Relaxed structures: P63/mmc Hf(0001) on Pm-3m ScPt3(110)

10 cells of Hf(0001) on 4 of ScPt3(110), with [1-100] along [1-10]; the film is strained by +1.9% and −0.1% in the plane and −0.3% along its normal. The learned potential PET-MAD placed the film on the substrate, for up to three pairs of terminations. DFT then relaxed up to 6 Å on each side of the interface, with the rest of the substrate held and the rest of the film rigid, and the same atoms of each slab alone.

The interface (Hf50Pt60Sc20), relaxed in r2SCAN+rVV10:
130
Lattice="0 5.6193 0 -15.8937 0 0 0 0 38.4" pbc="T T F"
Sc -11.921 2.812 6.955
Sc -7.948 2.812 6.955
Sc -3.974 2.812 6.955
Sc -0.001 2.812 6.955
Pt -15.892 5.617 7.053
Pt -11.918 5.617 7.053
Pt -7.945 5.617 7.053
Pt -3.971 5.617 7.053
Pt -13.908 1.426 8.173
Pt -9.934 1.426 8.173
Pt -5.961 1.426 8.173
Pt -1.987 1.426 8.173
Pt -13.907 4.194 8.172
Pt -9.934 4.194 8.172
Pt -5.96 4.194 8.172
Pt -1.987 4.194 8.172
Pt -11.92 2.813 9.637
Pt -7.946 2.813 9.637
Pt -3.973 2.813 9.637
Pt 0.001 2.813 9.637
Sc -11.923 0.001 9.692
Sc -7.95 0.001 9.692
Sc -3.977 0.001 9.692
Sc -0.003 0.001 9.692
Pt -13.908 1.41 11.073
Pt -9.934 1.41 11.073
Pt -5.961 1.41 11.073
Pt -1.987 1.41 11.073
Pt -13.907 4.209 11.074
Pt -9.933 4.209 11.074
Pt -5.96 4.209 11.074
Pt -1.986 4.209 11.074
Pt -11.92 0 12.461
Pt -7.947 0 12.461
Pt -3.973 0 12.461
Pt 0 0 12.461
Sc -11.92 2.81 12.461
Sc -7.947 2.81 12.461
Sc -3.973 2.81 12.461
Sc 0 2.81 12.461
Pt -13.907 1.405 13.866
Pt -9.934 1.405 13.866
Pt -5.96 1.405 13.866
Pt -1.987 1.405 13.866
Pt -13.907 4.215 13.866
Pt -9.934 4.215 13.866
Pt -5.96 4.215 13.866
Pt -1.987 4.215 13.866
Sc -7.941 0.001 15.252
Sc -3.979 0.001 15.253
Pt -11.915 2.806 15.26
Pt -7.945 2.81 15.273
Pt -3.976 2.81 15.273
Pt -0.006 2.806 15.26
Sc -11.917 5.616 15.277
Sc -0.004 5.616 15.277
Pt -13.907 1.403 16.677
Pt -9.923 1.406 16.687
Pt -5.96 1.415 16.693
Pt -1.998 1.406 16.687
Pt -13.907 4.212 16.68
Pt -9.92 4.21 16.686
Pt -5.96 4.206 16.682
Pt -2.001 4.21 16.686
Sc -15.88 2.805 18.003
Sc -11.935 2.805 18.003
Pt -15.887 5.604 18.049
Pt -11.928 5.604 18.05
Pt -7.964 0.012 18.116
Pt -3.957 0.012 18.117
Sc -7.979 2.806 18.07
Sc -3.942 2.806 18.07
Pt -5.961 4.239 19.43
Pt -13.908 1.375 19.517
Pt -9.985 1.383 19.513
Pt -5.961 1.383 19.471
Pt -1.936 1.383 19.514
Pt -13.907 4.191 19.547
Pt -9.924 4.243 19.506
Pt -1.997 4.243 19.507
Hf -7.744 5.569 20.974
Hf -4.183 5.569 20.976
Hf -15.581 2.761 21.254
Hf -12.242 2.761 21.256
Hf -9.137 2.793 21.596
Hf -2.794 2.792 21.594
Hf -5.965 2.857 21.638
Hf -10.81 5.58 21.627
Hf -1.122 5.58 21.631
Hf -13.913 0.022 21.738
Hf -5.966 0.925 23.959
Hf -9.076 0.961 23.969
Hf -2.857 0.963 23.969
Hf -15.553 1.079 24.005
Hf -12.27 1.079 24.005
Hf -13.913 3.702 23.967
Hf -10.804 3.768 23.987
Hf -1.128 3.765 23.987
Hf -7.593 3.888 23.974
Hf -4.337 3.889 23.973
Hf -13.913 0.023 26.462
Hf -10.734 0.023 26.462
Hf -7.555 0.023 26.462
Hf -4.376 0.023 26.462
Hf -1.198 0.023 26.462
Hf -15.502 2.833 26.462
Hf -12.323 2.833 26.462
Hf -9.145 2.833 26.462
Hf -5.966 2.833 26.462
Hf -2.787 2.833 26.462
Hf -15.502 0.996 29.019
Hf -12.323 0.996 29.019
Hf -9.145 0.996 29.019
Hf -5.966 0.996 29.019
Hf -2.787 0.996 29.019
Hf -13.913 3.806 29.019
Hf -10.734 3.806 29.019
Hf -7.555 3.806 29.019
Hf -4.377 3.806 29.019
Hf -1.198 3.806 29.019
Hf -13.916 0.039 31.426
Hf -10.737 0.039 31.426
Hf -7.559 0.039 31.426
Hf -4.38 0.039 31.426
Hf -1.201 0.039 31.426
Hf -15.505 2.849 31.426
Hf -12.327 2.849 31.426
Hf -9.148 2.849 31.426
Hf -5.969 2.849 31.426
Hf -2.791 2.849 31.426

The strained slab of P63/mmc Hf(0001) alone (Hf50), relaxed in r2SCAN+rVV10:
50
Lattice="0 5.6193 0 -15.8937 0 0 0 0 23.04" pbc="T T F"
Hf -13.914 0.012 6.623
Hf -10.735 0.012 6.623
Hf -7.556 0.012 6.623
Hf -4.378 0.012 6.623
Hf -1.199 0.012 6.623
Hf -15.503 2.821 6.623
Hf -12.324 2.821 6.623
Hf -9.146 2.821 6.623
Hf -5.967 2.821 6.623
Hf -2.788 2.821 6.623
Hf -15.503 0.979 8.976
Hf -12.324 0.979 8.976
Hf -9.146 0.979 8.976
Hf -5.967 0.979 8.976
Hf -2.788 0.979 8.976
Hf -13.914 3.788 8.976
Hf -10.735 3.788 8.976
Hf -7.556 3.788 8.976
Hf -4.378 3.788 8.976
Hf -1.199 3.788 8.976
Hf -13.914 0.002 11.515
Hf -10.735 0.002 11.515
Hf -7.556 0.002 11.515
Hf -4.377 0.002 11.515
Hf -1.199 0.002 11.515
Hf -15.503 2.811 11.515
Hf -12.324 2.811 11.515
Hf -9.146 2.811 11.515
Hf -5.967 2.811 11.515
Hf -2.788 2.811 11.515
Hf -15.503 0.975 14.071
Hf -12.324 0.975 14.071
Hf -9.146 0.975 14.071
Hf -5.967 0.975 14.071
Hf -2.788 0.975 14.071
Hf -13.914 3.784 14.071
Hf -10.735 3.784 14.071
Hf -7.556 3.784 14.071
Hf -4.378 3.784 14.071
Hf -1.199 3.784 14.071
Hf -13.917 0.018 16.478
Hf -10.738 0.018 16.478
Hf -7.56 0.018 16.478
Hf -4.381 0.018 16.478
Hf -1.202 0.018 16.478
Hf -15.506 2.827 16.478
Hf -12.328 2.827 16.478
Hf -9.149 2.827 16.478
Hf -5.97 2.827 16.478
Hf -2.792 2.827 16.478
